Relaxed surfaces of TcSeIn23As7Te24 (Cm)

Miller indices refer to the conventional cell with roughly a = 15.2 Å, b = 17.4 Å, c = 14.5 Å, beta = 99.5°. A slab's termination, or an adsorbate's site, needn't be the most stable one. Unless it was free, the lattice is the bulk crystal's, which may come from another functional.

A (100) slab (14 As, 46 In, 2 Se, 2 Tc and 48 Te atoms, net moment 2 μB), relaxed in r2SCAN+rVV10 with the first 47 atoms held:
112
Lattice="14.4596 0 0 0 17.3498 0 0 0 27.8589" pbc="T T F"
Te 2.701 0 11.521
Te 9.857 2.167 11.487
Te 2.643 4.344 11.505
Te 9.875 6.505 11.483
Te 2.637 8.675 11.492
Te 9.875 10.845 11.483
Te 2.643 13.006 11.505
Te 9.857 15.183 11.487
Tc 5.449 0 11.618
In 12.68 2.161 11.603
In 5.447 4.291 11.639
In 12.682 6.502 11.596
In 5.437 8.675 11.603
In 12.682 10.848 11.596
In 5.447 13.059 11.639
In 12.68 15.189 11.603
Te 13.616 0 13.167
Te 6.37 2.123 13.151
Te 13.607 4.335 13.158
Te 6.394 6.508 13.153
Te 13.604 8.675 13.157
Te 6.394 10.842 13.153
Te 13.607 13.014 13.158
Te 6.37 15.227 13.151
Te 9.315 0 14.715
Te 2.087 2.174 14.723
Te 9.328 4.329 14.709
Te 9.33 8.675 14.692
Te 9.328 13.021 14.709
Te 2.087 15.176 14.723
Te 2.088 6.55 14.755
Te 2.088 10.8 14.755
In 4.71 6.421 15.447
In 4.71 10.929 15.447
In 11.935 0 15.489
In 4.717 2.164 15.469
In 11.943 4.341 15.498
In 11.952 8.675 15.5
In 11.943 13.008 15.498
In 4.717 15.185 15.469
As 5.502 0 16.809
As 12.745 2.167 16.803
As 5.513 4.326 16.835
As 12.75 6.506 16.811
As 12.75 10.844 16.811
As 5.513 13.024 16.835
As 12.745 15.182 16.803
Te 10.508 0 7.237
In 6.384 1.981 7.215
Te 3.397 2.125 7.166
Te 10.469 4.337 7.237
Te 3.354 6.514 7.228
Te 10.5 8.675 7.2
Te 3.354 10.835 7.228
Te 10.469 13.013 7.237
Te 3.397 15.224 7.166
In 6.384 15.369 7.215
In 12.873 4.22 8.421
In 12.915 8.675 8.383
In 12.873 13.13 8.421
In 12.914 0 8.457
In 5.76 6.368 8.481
In 5.76 10.982 8.481
As 6.657 4.094 9.27
As 14.006 6.469 9.273
As 6.762 8.675 9.284
As 14.006 10.881 9.273
As 6.657 13.256 9.27
Se 6.689 0 9.392
As 14.135 2.147 9.357
As 14.135 15.203 9.357
In 9.283 0 9.715
In 2.495 2.115 9.676
In 9.245 4.331 9.728
In 2.208 6.479 9.718
In 9.392 8.675 9.73
In 2.208 10.871 9.718
In 9.245 13.019 9.728
In 2.495 15.235 9.676
Se 5.503 8.675 16.86
In 8.125 0 17.204
In 0.898 2.12 17.199
In 8.162 4.299 17.212
In 0.893 6.418 17.217
In 0.893 10.932 17.217
In 8.162 13.051 17.212
In 0.898 15.23 17.199
In 8.35 8.675 17.255
Te 8.68 2.156 18.944
Te 8.702 6.492 18.95
Te 1.585 8.675 18.92
Tc 4.174 8.675 18.908
Te 8.702 10.858 18.95
Te 8.68 15.194 18.944
Te 1.454 0 18.976
Te 1.349 4.307 19.004
Te 1.349 13.043 19.004
In 4.162 4.196 19.076
In 4.162 13.154 19.076
In 4.318 0 19.184
In 11.542 2.158 19.172
In 11.601 6.479 19.208
In 11.601 10.87 19.208
In 11.542 15.192 19.172
Te 4.919 6.744 20.297
Te 4.919 10.606 20.297
Te 12.5 8.675 20.604
Te 12.203 0 20.728
Te 4.935 2.205 20.771
Te 12.135 4.315 20.773
Te 12.135 13.034 20.773
Te 4.935 15.145 20.771

A (100) slab (14 As, 46 In, 2 Se, 2 Tc and 48 Te atoms, net moment 2.9 μB), relaxed in r2SCAN+rVV10 with the first 47 atoms held:
112
Lattice="14.4596 0 0 0 17.3498 0 0 0 27.8589" pbc="T T F"
Te 2.701 0 11.521
Te 9.857 2.167 11.487
Te 2.643 4.344 11.505
Te 9.875 6.505 11.483
Te 2.637 8.675 11.492
Te 9.875 10.845 11.483
Te 2.643 13.006 11.505
Te 9.857 15.183 11.487
Tc 5.449 0 11.618
In 12.68 2.161 11.603
In 5.447 4.291 11.639
In 12.682 6.502 11.596
In 5.437 8.675 11.603
In 12.682 10.848 11.596
In 5.447 13.059 11.639
In 12.68 15.189 11.603
Te 13.616 0 13.167
Te 6.37 2.123 13.151
Te 13.607 4.335 13.158
Te 6.394 6.508 13.153
Te 13.604 8.675 13.157
Te 6.394 10.842 13.153
Te 13.607 13.014 13.158
Te 6.37 15.227 13.151
Te 9.315 0 14.715
Te 2.087 2.174 14.723
Te 9.328 4.329 14.709
Te 9.33 8.675 14.692
Te 9.328 13.021 14.709
Te 2.087 15.176 14.723
Te 2.088 6.55 14.755
Te 2.088 10.8 14.755
In 4.71 6.421 15.447
In 4.71 10.929 15.447
In 11.935 0 15.489
In 4.717 2.164 15.469
In 11.943 4.341 15.498
In 11.952 8.675 15.5
In 11.943 13.008 15.498
In 4.717 15.185 15.469
As 5.502 0 16.809
As 12.745 2.167 16.803
As 5.513 4.326 16.835
As 12.75 6.506 16.811
As 12.75 10.844 16.811
As 5.513 13.024 16.835
As 12.745 15.182 16.803
Te 10.507 0 7.234
In 6.364 1.977 7.241
Te 3.393 2.135 7.164
Te 10.471 4.337 7.237
Te 3.353 6.52 7.227
Te 10.502 8.675 7.201
Te 3.353 10.83 7.227
Te 10.471 13.012 7.237
Te 3.393 15.215 7.164
In 6.364 15.372 7.241
In 12.876 4.221 8.421
In 12.916 8.675 8.385
In 12.876 13.129 8.421
In 12.914 0 8.454
In 5.758 6.37 8.479
In 5.758 10.979 8.479
As 6.658 4.098 9.271
As 14.008 6.469 9.273
As 6.763 8.675 9.283
As 14.008 10.881 9.273
As 6.658 13.252 9.271
Se 6.695 0 9.411
As 14.135 2.146 9.355
As 14.135 15.204 9.355
In 9.296 0 9.716
In 2.495 2.12 9.674
In 9.247 4.333 9.727
In 2.21 6.48 9.717
In 9.392 8.675 9.73
In 2.21 10.87 9.717
In 9.247 13.016 9.727
In 2.495 15.23 9.674
Se 5.502 8.675 16.849
In 8.125 0 17.205
In 0.9 2.134 17.207
In 8.156 4.305 17.208
In 0.898 6.458 17.234
In 8.317 8.675 17.246
In 0.898 10.891 17.234
In 8.156 13.045 17.208
In 0.9 15.215 17.207
Te 8.674 2.158 18.945
Te 8.688 6.492 18.945
Tc 4.186 8.675 18.9
Te 8.688 10.858 18.945
Te 8.674 15.192 18.945
Te 1.449 0 18.97
Te 1.364 4.315 18.991
Te 1.589 8.675 18.953
Te 1.364 13.035 18.991
In 4.189 4.258 19.105
In 4.189 13.091 19.105
In 4.316 0 19.184
In 11.535 2.163 19.164
In 11.582 6.495 19.2
In 11.582 10.854 19.2
In 11.535 15.186 19.164
Te 4.908 6.766 20.337
Te 4.908 10.583 20.337
Te 12.219 0 20.713
Te 4.953 2.209 20.749
Te 12.404 8.675 20.651
Te 4.953 15.141 20.749
Te 12.146 4.321 20.755
Te 12.146 13.029 20.755

A (100) slab (14 As, 46 In, 2 Se, 2 Tc and 48 Te atoms, net moment 2 μB), relaxed in r2SCAN+rVV10 with the first 40 atoms held:
112
Lattice="14.4596 0 0 0 17.3498 0 0 0 29.3947" pbc="T T F"
Te 9.857 2.167 13.023
Te 2.643 4.344 13.041
Te 9.875 6.505 13.019
Te 2.637 8.675 13.028
Te 9.875 10.845 13.019
Te 2.643 13.006 13.041
Te 9.857 15.183 13.023
Te 2.701 0 13.057
In 12.68 2.161 13.139
In 12.682 6.502 13.132
In 5.437 8.675 13.138
In 12.682 10.848 13.132
In 12.68 15.189 13.139
Tc 5.449 0 13.154
In 5.447 4.291 13.175
In 5.447 13.059 13.175
Te 13.616 0 14.702
Te 6.37 2.123 14.687
Te 13.607 4.335 14.694
Te 6.394 6.508 14.688
Te 13.604 8.675 14.692
Te 6.394 10.842 14.688
Te 13.607 13.014 14.694
Te 6.37 15.227 14.687
Te 9.328 4.329 16.245
Te 9.33 8.675 16.228
Te 9.328 13.021 16.245
Te 9.315 0 16.251
Te 2.087 2.174 16.259
Te 2.088 6.55 16.291
Te 2.088 10.8 16.291
Te 2.087 15.176 16.259
In 11.935 0 17.025
In 4.717 2.164 17.004
In 11.943 4.341 17.034
In 4.71 6.421 16.983
In 11.952 8.675 17.036
In 4.71 10.929 16.983
In 11.943 13.008 17.034
In 4.717 15.185 17.004
Te 0.349 4.418 7.231
Te 0.349 12.932 7.231
Te 1.694 0 8.191
Te 2.374 2.927 8.386
Te 2.374 14.423 8.386
Te 10.932 0 8.665
Te 10.475 4.352 8.732
Te 10.619 8.675 8.742
Te 10.475 12.998 8.732
Te 3.368 6.564 8.797
Te 3.368 10.786 8.797
In 13.122 4.234 9.422
In 13.122 13.116 9.422
In 13.581 0 9.516
In 5.76 6.432 10.038
In 13.034 8.675 9.964
In 5.76 10.918 10.038
In 5.115 1.959 10.311
In 5.115 15.391 10.311
As 13.96 6.408 10.832
As 13.96 10.941 10.832
As 13.938 2.207 10.915
As 6.742 4.182 10.85
As 6.849 8.675 10.868
As 6.742 13.168 10.85
As 13.938 15.143 10.915
Se 6.994 0 10.954
In 9.737 0 11.134
In 2.095 2.189 11.22
In 9.403 4.32 11.223
In 9.499 8.675 11.244
In 9.403 13.03 11.223
In 2.095 15.161 11.22
In 2.121 6.491 11.258
In 2.121 10.859 11.258
As 12.76 6.527 18.294
Se 5.504 8.675 18.311
As 12.76 10.822 18.294
As 5.549 0 18.352
As 12.699 2.181 18.433
As 5.468 4.331 18.353
As 5.468 13.018 18.353
As 12.699 15.169 18.433
In 0.88 2.171 18.712
In 8.086 4.318 18.693
In 8.248 8.675 18.715
In 8.086 13.032 18.693
In 0.88 15.178 18.712
In 8.216 0 18.761
In 0.919 6.513 18.768
In 0.919 10.837 18.768
In 11.375 3.481 20.383
In 11.375 13.869 20.383
Te 1.416 0 20.452
Te 8.759 2.234 20.517
Te 1.344 4.335 20.503
Te 8.55 6.51 20.474
Tc 4.136 8.675 20.498
Te 8.55 10.84 20.474
Te 1.344 13.015 20.503
Te 8.759 15.115 20.517
In 11.424 6.491 20.571
Te 1.515 8.675 20.583
In 11.424 10.859 20.571
In 4.296 0 20.692
In 4.198 4.306 20.668
In 4.198 13.043 20.668
Te 4.601 6.761 22.106
Te 4.601 10.589 22.106
Te 12.181 8.675 22.154
Te 4.907 2.209 22.279
Te 4.907 15.141 22.279

A (001) slab (14 As, 46 In, 2 Se, 2 Tc and 48 Te atoms), relaxed in r2SCAN+rVV10 with the first 56 atoms held:
112
Lattice="15.1548 0 0 0 17.3498 0 0 0 26.3132" pbc="T T F"
In -0.001 0 10.685
In 7.585 0 10.704
In 0.007 4.341 10.695
In 7.585 4.334 10.695
In 0.008 8.675 10.704
In 7.577 8.675 10.685
In 0.007 13.008 10.695
In 7.585 13.016 10.695
In 3.614 2.173 10.776
In 11.199 2.161 10.775
In 3.621 6.514 10.775
In 11.191 6.502 10.776
In 3.621 10.835 10.775
In 11.191 10.848 10.776
In 3.614 15.177 10.776
In 11.199 15.189 10.775
As 1.161 2.167 11.702
As 8.745 2.169 11.709
As 1.167 6.506 11.709
As 8.738 6.508 11.702
As 1.167 10.844 11.709
As 8.738 10.842 11.702
As 1.161 15.182 11.702
As 8.745 15.18 11.709
Te 5 0 11.944
Te 5 4.34 11.947
Te 12.578 4.335 11.947
Te 12.577 8.675 11.944
Te 5 13.01 11.947
Te 12.578 13.014 11.947
Te 12.585 0 11.957
Te 5.008 8.675 11.957
In 8.722 2.136 14.384
In 1.093 2.177 14.368
In 1.144 6.539 14.384
In 8.67 6.498 14.368
In 1.144 10.811 14.384
In 8.67 10.852 14.368
In 1.093 15.173 14.368
In 8.722 15.214 14.384
Te 2.778 0 15.112
Te 6.088 2.125 15.112
Te 13.633 2.174 15.106
Te 2.791 4.331 15.12
Te 10.368 4.344 15.12
Te 6.056 6.501 15.106
Te 13.665 6.55 15.112
Te 10.356 8.675 15.112
Te 6.056 10.849 15.106
Te 13.665 10.8 15.112
Te 2.791 13.018 15.12
Te 10.368 13.006 15.12
Te 6.088 15.225 15.112
Te 13.633 15.176 15.106
Te 10.374 0 15.18
Te 2.797 8.675 15.18
In 1.984 0 6.411
In 9.562 8.675 6.411
In 9.95 0 7.84
In 2.372 8.675 7.84
Te 7.284 0 7.928
Te 11.675 2.213 7.923
Te 7.201 4.18 7.942
In 2.292 4.26 7.853
In 9.869 4.415 7.853
Te 14.779 4.495 7.942
Te 4.098 6.462 7.923
Te 14.861 8.675 7.928
Te 4.098 10.888 7.923
In 9.869 12.935 7.853
Te 14.779 12.855 7.942
In 2.292 13.09 7.853
Te 7.201 13.17 7.942
Te 11.675 15.137 7.923
Te 14.684 0 8.019
Te 3.892 2.045 7.974
Te 11.469 6.63 7.974
Te 7.107 8.675 8.019
Te 11.469 10.72 7.974
Te 3.892 15.305 7.974
Tc 9.92 0 17.799
In 14.221 2.111 17.831
In 6.41 2.468 17.806
In 13.987 6.206 17.806
In 6.643 6.564 17.831
Tc 2.343 8.675 17.799
In 6.643 10.786 17.831
In 13.987 11.143 17.806
In 6.41 14.881 17.806
In 14.221 15.239 17.831
In 2.339 0 17.947
In 2.272 4.348 17.93
In 9.849 4.327 17.93
In 9.916 8.675 17.947
In 2.272 13.001 17.93
In 9.849 13.023 17.93
Se 7.601 0 18.417
Se 0.024 8.675 18.417
Te 11.361 1.973 18.711
Te 3.784 6.702 18.711
Te 3.784 10.647 18.711
Te 11.361 15.377 18.711
Te 3.823 2.208 19.017
Te 11.4 6.467 19.017
Te 11.4 10.883 19.017
Te 3.823 15.142 19.017
As 0.011 0 19.093
As 15.125 4.276 19.124
As 7.547 4.399 19.124
As 7.589 8.675 19.093
As 7.547 12.951 19.124
As 15.125 13.074 19.124

A (110) slab (14 As, 46 In, 2 Se, 2 Tc and 48 Te atoms), relaxed in r2SCAN+rVV10 with the first 42 atoms held:
112
Lattice="14.4596 0 0 -2.5145 22.8989 0 0 0 26.2398" pbc="T T F"
Te 9.315 9.247 11.464
Te 8.058 20.696 11.464
As 14.002 0.802 11.632
As 12.745 12.252 11.632
Te 6.37 6.617 11.665
Te 5.113 18.067 11.665
In 2.182 1.054 11.91
Te 2.643 3.861 11.867
In 5.447 3.988 11.934
In 0.925 12.504 11.91
Te 1.386 15.31 11.867
In 4.19 15.438 11.934
In 11.935 9.752 12.051
In 10.678 21.201 12.051
Te 2.087 7.605 12.889
Te 0.83 19.054 12.889
Te 13.607 4.946 13.114
As 5.502 10.613 13.051
Te 12.35 16.395 13.114
As 4.244 22.063 13.051
Te 9.875 2.209 13.261
In 12.682 2.285 13.345
In 8.139 10.847 13.321
Te 8.617 13.658 13.261
In 11.424 13.735 13.345
In 6.882 22.296 13.321
In 4.717 8.099 13.448
In 3.46 19.548 13.448
Te 9.328 5.963 14.285
Te 8.071 17.413 14.285
Te 6.394 3.296 14.528
As 12.745 8.967 14.461
Te 5.137 14.746 14.528
As 11.488 20.417 14.461
Te 2.637 0.571 14.684
Te 1.38 12.02 14.684
In 5.437 0.643 14.767
In 0.925 9.205 14.751
In 4.179 12.092 14.767
In -0.332 20.654 14.751
In 11.943 6.469 14.891
In 10.686 17.918 14.891
Te 3.223 2.595 7.433
Te 1.966 14.045 7.433
Se 6.683 5.685 7.705
Se 5.426 17.135 7.705
In 5.609 3.464 8.276
In 4.352 14.914 8.276
As 13.931 4.272 8.452
As 12.673 15.722 8.452
Te 10.649 1.128 8.697
Te 9.392 12.578 8.697
Te 6.172 9.582 8.943
Te 4.915 21.032 8.943
In 2.02 4.494 9.061
Te 2.997 7.151 9.055
In 0.762 15.943 9.061
Te 1.74 18.601 9.055
Tc 5.537 7.117 9.214
Tc 4.28 18.566 9.214
In 13.05 2.112 9.534
In 11.793 13.561 9.534
In 12.646 5.82 10.123
In 11.389 17.27 10.123
Te -0.892 8.392 10.219
Te -2.149 19.841 10.219
As 6.801 2.383 10.321
As 5.544 13.833 10.321
In 9.453 2.88 10.436
Te 2.084 10.595 10.351
In 8.196 14.329 10.436
Te 0.826 22.045 10.351
Te 9.943 5.58 10.479
Te 8.686 17.03 10.479
In 4.724 11.31 10.61
In 3.467 22.759 10.61
In 1.507 5.646 14.926
In 0.25 17.095 14.926
As 5.502 7.265 15.839
As 4.245 18.715 15.839
Te 13.412 1.704 16.047
Te 12.154 13.153 16.047
In 8.126 7.677 16.068
Te 8.627 10.418 16.103
In 6.869 19.127 16.068
Te 7.37 21.868 16.103
In 11.472 10.388 16.276
In 10.215 21.837 16.276
In 5.032 4.743 16.569
In 3.775 16.193 16.569
Te 2.46 3.808 16.735
Te 1.203 15.257 16.735
In 3.915 8.927 17.028
In 2.657 20.376 17.028
In 11.37 3.45 17.051
In 10.113 14.899 17.051
As 12.843 5.565 17.249
Te 1.347 7.869 17.166
As 11.586 17.014 17.249
Te 0.089 19.319 17.166
Te 5.851 0.036 17.5
Te 4.594 11.485 17.5
In 7.515 4.447 17.911
In 6.258 15.896 17.911
Te 9.16 2.246 18.013
Te 7.903 13.696 18.013
In 11.266 7.246 18.368
In 10.008 18.696 18.368
Te 8.524 6.952 18.864
Te 11.996 9.79 18.943
Te 7.267 18.402 18.864
Te 10.738 21.239 18.943

A (010) slab (14 As, 46 In, 2 Se, 2 Tc and 48 Te atoms, net moment 2 μB), relaxed in r2SCAN+rVV10 with the first 57 atoms held:
112
Lattice="14.4596 0 0 -2.5145 14.9448 0 0 0 31.7877" pbc="T T F"
In 4.71 14.9 11.597
In 6.704 3.62 13.634
In -0.002 0.007 13.677
As 8.027 1.344 13.692
In 10.67 1.668 13.684
Te 3.9 3.486 13.687
Te 0.405 5.139 13.678
Te 10.586 6.69 13.672
In -1.259 7.479 13.684
As 6.77 8.816 13.669
In 9.413 9.141 13.677
Te 2.643 10.958 13.674
In 5.447 11.092 13.727
Te -0.853 12.611 13.683
Te 9.328 14.162 13.689
In 3.44 1.687 15.841
Te 11.132 3.464 15.848
In -0.521 3.577 15.845
In 5.967 7.428 15.764
As -0.452 8.792 15.849
Te 2.087 14.176 15.844
As 0.8 1.311 15.851
Te 7.652 5.134 15.851
Te 3.345 6.736 15.893
In 2.19 9.213 15.882
Te 9.857 10.941 15.851
In -1.78 11.057 15.857
Te 6.37 12.604 15.895
In 4.717 14.922 15.854
As 8.016 1.317 18.018
In 10.653 1.675 18.018
Te 3.894 3.473 18.018
In 6.694 3.583 18.018
Te 0.401 5.138 18.018
Te 10.587 6.673 18.018
In -1.25 7.481 18.018
Se 6.78 8.786 18.018
In 9.49 9.146 18.018
Te 2.701 10.975 18.018
Tc 5.449 11.071 18.018
Te -0.844 12.62 18.018
Te 9.315 14.168 18.018
In 11.935 14.942 18.018
Te 3.345 6.736 20.143
Te 6.37 12.604 20.141
As 0.8 1.311 20.185
In 3.44 1.687 20.195
Te 11.132 3.464 20.188
In -0.521 3.577 20.191
Te 7.652 5.134 20.185
As -0.452 8.792 20.187
In 2.19 9.213 20.154
Te 9.857 10.941 20.185
In -1.78 11.057 20.179
Te 2.087 14.176 20.192
In 4.717 14.922 20.182
In 5.967 7.428 20.272
Te 7.53 5.326 7.757
Te 10.797 7.082 8.517
Te 9.45 14.61 8.51
Te 0.247 5.001 9.113
As 6.643 8.518 9.107
Te -1.141 12.486 9.098
Te 2.681 10.848 9.234
Se 7.93 1.309 9.406
Te 4.376 3.537 9.38
Tc 6.944 3.64 9.442
In 10.478 1.482 9.819
In 13.186 7.169 9.797
In 9.125 8.827 9.755
In 5.325 10.642 9.814
In 11.834 14.643 9.859
Te 2.118 14.15 11.207
In 3.65 1.743 11.395
In -0.416 3.639 11.403
Te 3.331 6.671 11.379
In 2.268 9.185 11.425
In -1.714 11.114 11.417
Te 11.178 3.519 11.54
Te 7.655 5.146 11.462
In 5.947 7.47 11.468
Te 9.904 10.889 11.483
Te 6.446 12.619 11.503
As 0.902 1.371 11.563
As -0.404 8.844 11.58
As 7.942 1.56 22.32
Te 3.833 3.459 22.368
Te 0.417 5.111 22.389
Te 10.539 6.658 22.449
In 13.172 7.424 22.366
As 6.794 8.756 22.387
In 9.459 9.157 22.429
Te 2.704 10.88 22.404
In 5.55 11.108 22.427
Te -0.827 12.603 22.369
In 11.861 14.904 22.353
In 10.642 1.717 22.463
Te 9.23 14.157 22.499
In 6.664 3.926 22.577
In 5.922 6.56 23.696
In 2.02 8.716 24.028
In 4.582 14.702 24
In 3.073 1.424 24.109
In 13.742 3.146 24.073
In 12.621 10.572 24.058
Te 9.979 10.815 24.609
As 0.604 1.03 24.719
Te 11.118 3.357 24.67
As -0.482 8.464 24.701
Te 6.104 12.549 24.715
Te 3.644 6.885 25.238
Te 2.245 14.684 25.396

A (10-1) slab (14 As, 46 In, 2 Se, 2 Tc and 48 Te atoms, net moment 0.7 μB), relaxed in r2SCAN+rVV10 with the first 40 atoms held:
112
Lattice="17.3498 0 0 0 19.132 0 0 0 24.8896" pbc="T T F"
Te 0 2.248 10.429
Te 4.329 2.245 10.443
Te 13.021 2.245 10.443
Te 2.125 11.782 10.406
Te 6.501 11.807 10.426
Te 10.849 11.807 10.426
Te 15.225 11.782 10.406
Te 8.675 2.257 10.455
Se 0 8.036 11.809
As 4.349 8.018 11.783
As 8.675 8.046 11.791
As 13.001 8.018 11.783
As 2.167 17.608 11.805
As 6.506 17.599 11.804
As 10.844 17.599 11.804
As 15.182 17.608 11.805
In 0 0.008 11.992
In 2.254 9.604 12.022
In 6.51 9.583 12.015
In 10.839 9.583 12.015
In 15.096 9.604 12.022
In 4.341 19.128 11.993
In 8.675 19.12 11.999
In 13.008 19.128 11.993
Te 2.167 4.432 12.868
Te 6.505 4.424 12.884
Te 10.845 4.424 12.884
Te 15.183 4.432 12.868
Te 8.675 13.925 12.904
Te 0 13.988 12.872
Te 4.331 13.974 12.869
Te 13.018 13.974 12.869
In 4.341 6.115 13.645
In 8.675 6.12 13.627
In 13.009 6.115 13.645
In 6.539 15.621 13.605
In 10.811 15.621 13.605
In 2.177 15.667 13.633
In 15.173 15.667 13.633
In 0 6.062 13.701
Te 0 9.02 6.763
Te 4.317 8.83 7.248
Te 13.032 8.83 7.248
Te 2.17 18.391 7.237
Te 6.508 18.416 7.238
Te 10.841 18.416 7.238
Te 15.18 18.391 7.237
Te 8.675 8.814 7.275
In 0 0.553 8.376
In 4.333 0.566 8.376
In 8.675 0.579 8.39
In 13.017 0.566 8.376
In 6.461 10.093 8.388
In 10.889 10.093 8.388
In 1.975 9.63 8.675
In 15.374 9.63 8.675
Te 0 14.856 8.714
Te 4.339 14.86 8.723
Te 8.675 14.888 8.666
Te 13.011 14.86 8.723
Te 6.514 5.197 8.828
Te 10.835 5.197 8.828
Te 1.892 5.731 8.98
Te 15.458 5.731 8.98
Tc 0 7.61 9.193
In 4.38 6.82 9.402
In 12.97 6.82 9.402
In 8.675 6.765 9.473
In 2.166 16.329 9.503
In 6.508 16.341 9.492
In 10.842 16.341 9.492
In 15.184 16.329 9.503
Te 0 0.756 14.73
Te 4.341 0.759 14.729
Te 8.675 0.759 14.733
Te 13.009 0.759 14.729
Te 6.601 10.398 14.741
Te 10.749 10.398 14.741
Te 2.161 10.283 14.785
Te 15.188 10.283 14.785
In 2.17 2.568 15.024
In 6.508 2.574 15.034
In 10.842 2.574 15.034
In 15.18 2.568 15.024
In 0 12.11 15.007
In 4.349 12.074 14.992
In 13.001 12.074 14.992
Tc 8.675 12.208 15.067
Te 8.675 7.199 16.149
Te 6.572 16.744 16.115
Te 10.778 16.744 16.115
Te 0 7.204 16.172
Te 4.367 7.203 16.158
Te 12.983 7.203 16.158
Te 2.205 16.749 16.15
Te 15.145 16.749 16.15
In 6.407 14.197 17.026
In 10.942 14.197 17.026
In 0 4.627 17.148
In 4.346 4.644 17.132
In 8.675 4.642 17.13
In 13.004 4.644 17.132
In 2.171 14.189 17.114
In 15.179 14.189 17.114
As 2.176 3.212 17.568
As 6.509 3.212 17.577
As 10.841 3.212 17.577
As 15.174 3.212 17.568
As 4.333 12.72 17.551
As 13.017 12.72 17.551
As 0 12.766 17.554
Se 8.675 12.913 17.561
